Relaxed surfaces of Hg3S2Ba2 (P4/nmm)

Miller indices refer to the conventional cell with roughly a = 4.5 Å, c = 21.0 Å. A slab's termination, or an adsorbate's site, needn't be the most stable one. Unless it was free, the lattice is the bulk crystal's, which may come from another functional.

A (001) slab (4 Ba, 6 Hg and 4 S atoms), relaxed in r2SCAN with the first 6 atoms held:
14
Lattice="4.4984 0 0 0 4.4984 0 0 0 34.4596" pbc="T T F"
Hg 1.125 1.125 13.242
Hg 3.374 3.374 13.803
Ba 1.125 1.125 16.893
S 3.374 3.374 16.978
S 1.125 1.125 20.081
Ba 3.374 3.374 20.125
Hg 1.125 1.125 7.682
Hg 3.374 3.374 8.41
Hg 3.374 1.125 10.844
Hg 1.125 3.374 10.844
Ba 1.125 1.125 23.335
S 3.374 3.374 23.361
S 1.125 1.125 26.496
Ba 3.374 3.374 26.503

A (001) slab (4 Ba, 6 Hg and 4 S atoms), relaxed in r2SCAN with the first 6 atoms held:
14
Lattice="4.4984 0 0 0 4.4984 0 0 0 35.1586" pbc="T T F"
Ba 1.125 1.125 13.941
S 3.374 3.374 14.026
S 1.125 1.125 17.129
Ba 3.374 3.374 17.173
Ba 1.125 1.125 20.376
S 3.374 3.374 20.42
Hg 3.374 1.125 7.915
Hg 1.125 3.374 7.915
Hg 1.125 1.125 10.311
Hg 3.374 3.374 10.841
S 1.125 1.125 23.542
Ba 3.374 3.374 23.582
Hg 1.125 1.125 26.822
Hg 3.374 3.374 27.182
